Relaxed structures from a DFT study of CNH2 adsorbed on Al/Co-terminated CoAl(110)

They can include metastable forms and reference structures, such as a clean host or a free molecule. Learned potentials proposed many of the starting structures, and made any amorphous part.

A slab (Al32CCo32H2N), relaxed in rev-vdW-DF2 with the first 32 atoms held:
68
Lattice="9.8332 0 0 -3.2777 9.2708 0 0 0 22.5" pbc="T T F"
Al 0 0 6
Co 2.458 0 6
Al 4.917 0 6
Co 7.375 0 6
Co -0.819 2.318 6
Al 1.639 2.318 6
Co 4.097 2.318 6
Al 6.555 2.318 6
Al -1.639 4.635 6
Co 0.819 4.635 6
Al 3.278 4.635 6
Co 5.736 4.635 6
Co -2.458 6.953 6
Al 0 6.953 6
Co 2.458 6.953 6
Al 4.917 6.953 6
Co 0.819 1.159 8.007
Al 3.278 1.159 8.007
Co 5.736 1.159 8.007
Al 8.194 1.159 8.007
Al 0 3.477 8.007
Co 2.458 3.477 8.007
Al 4.917 3.477 8.007
Co 7.375 3.477 8.007
Co -0.819 5.794 8.007
Al 1.639 5.794 8.007
Co 4.097 5.794 8.007
Al 6.555 5.794 8.007
Al -1.639 8.112 8.007
Co 0.819 8.112 8.007
Al 3.278 8.112 8.007
Co 5.736 8.112 8.007
Al 0 0 9.994
Co 2.45 0.005 10.006
Al 4.916 0 10.006
Co -0.813 2.312 10.005
Al 1.641 2.321 10.025
Co 4.088 2.318 10.002
Al 6.545 2.325 10.021
Al -1.639 4.636 10.006
Co 0.823 4.627 10.002
Al 3.278 4.636 10.023
Co 5.732 4.644 10.002
Al 0.01 6.946 10.022
Co 2.467 6.953 10.002
Al 4.914 6.95 10.025
Co 7.368 6.959 10.005
Co 4.105 9.266 10.005
Co 5.7 1.142 11.937
Co 7.379 3.517 11.937
Co -0.824 5.755 11.937
Co 0.855 8.13 11.937
Co 0.748 1.059 12.021
Co 2.456 3.473 11.955
Co 4.099 5.798 11.955
Co 5.806 8.213 12.021
Al 8.107 1.221 12.11
Al 4.926 3.47 12.134
Al 1.629 5.801 12.134
Al -1.552 8.05 12.112
Al 3.244 1.149 12.153
Al 0.001 3.442 12.153
Al 6.554 5.83 12.153
Al 3.311 8.123 12.153
C 9.828 0.003 13.333
N 9.822 0.007 14.672
H 0.487 0.723 15.199
H 6.04 8.568 15.2

A slab (Al32CCo32H2N), relaxed in rev-vdW-DF2 with the first 32 atoms held:
68
Lattice="9.8332 0 0 -3.2777 9.2708 0 0 0 22.5" pbc="T T F"
Al 0 0 6
Co 2.458 0 6
Al 4.917 0 6
Co 7.375 0 6
Co -0.819 2.318 6
Al 1.639 2.318 6
Co 4.097 2.318 6
Al 6.555 2.318 6
Al -1.639 4.635 6
Co 0.819 4.635 6
Al 3.278 4.635 6
Co 5.736 4.635 6
Co -2.458 6.953 6
Al 0 6.953 6
Co 2.458 6.953 6
Al 4.917 6.953 6
Co 0.819 1.159 8.007
Al 3.278 1.159 8.007
Co 5.736 1.159 8.007
Al 8.194 1.159 8.007
Al 0 3.477 8.007
Co 2.458 3.477 8.007
Al 4.917 3.477 8.007
Co 7.375 3.477 8.007
Co -0.819 5.794 8.007
Al 1.639 5.794 8.007
Co 4.097 5.794 8.007
Al 6.555 5.794 8.007
Al -1.639 8.112 8.007
Co 0.819 8.112 8.007
Al 3.278 8.112 8.007
Co 5.736 8.112 8.007
Al 4.916 0 10.039
Co 7.361 0.008 10.014
Co -0.822 2.33 9.996
Al 1.642 2.316 10
Co 4.124 2.317 10.031
Al 6.555 2.315 10.014
Al -1.633 4.644 10.011
Co 0.813 4.632 9.999
Al 3.268 4.64 10.016
Co 5.744 4.616 10.03
Co -2.457 6.949 9.996
Al -0.001 6.948 10.019
Al 4.918 6.949 10.002
Co 2.452 6.959 9.992
Al -3.267 9.264 10.01
Co -0.812 9.264 9.991
Co 0.857 1.16 11.928
Co 2.42 3.454 11.93
Co -0.83 5.779 11.95
Co 4.098 5.827 11.923
Co 0.81 8.09 11.95
Co 5.736 8.089 11.932
Co 7.393 3.381 12.033
Al 3.268 1.148 12.087
Al 8.311 1.109 12.051
Co 5.792 1.159 12.085
Al 1.641 5.776 12.136
Al 6.552 5.793 12.121
Al -1.647 8.104 12.139
Al 3.286 8.088 12.115
Al -0.004 3.463 12.166
Al 4.796 3.57 12.168
C 6.255 2.644 13.236
N 6.108 1.63 14.164
H 6.933 1.259 14.649
H 5.255 1.59 14.727
